Relaxed crystal structures

YSbSe3 (R3m), relaxed in r2SCAN+D4:
{"group": "R3m", "cell": {"a": 4.079, "c": 28.979}, "sites": [["Y", "3a", 0, 0, 0], ["Sb", "3a", 0, 0, 0.2022], ["Se", "3a", 0, 0, 0.3826], ["Se", "3a", 0, 0, 0.604], ["Se", "3a", 0, 0, 0.8181]]}

Sb2Se3 (Pnma), relaxed in r2SCAN+D4:
{"group": "Pnma", "cell": {"a": 12.122, "b": 3.99, "c": 11.631}, "sites": [["Sb", "4c", 0.0324, 0.25, 0.1706], ["Sb", "4c", 0.3569, 0.25, 0.9619], ["Se", "4c", 0.0524, 0.25, 0.6283], ["Se", "4c", 0.2091, 0.25, 0.307], ["Se", "4c", 0.3721, 0.25, 0.5538]]}
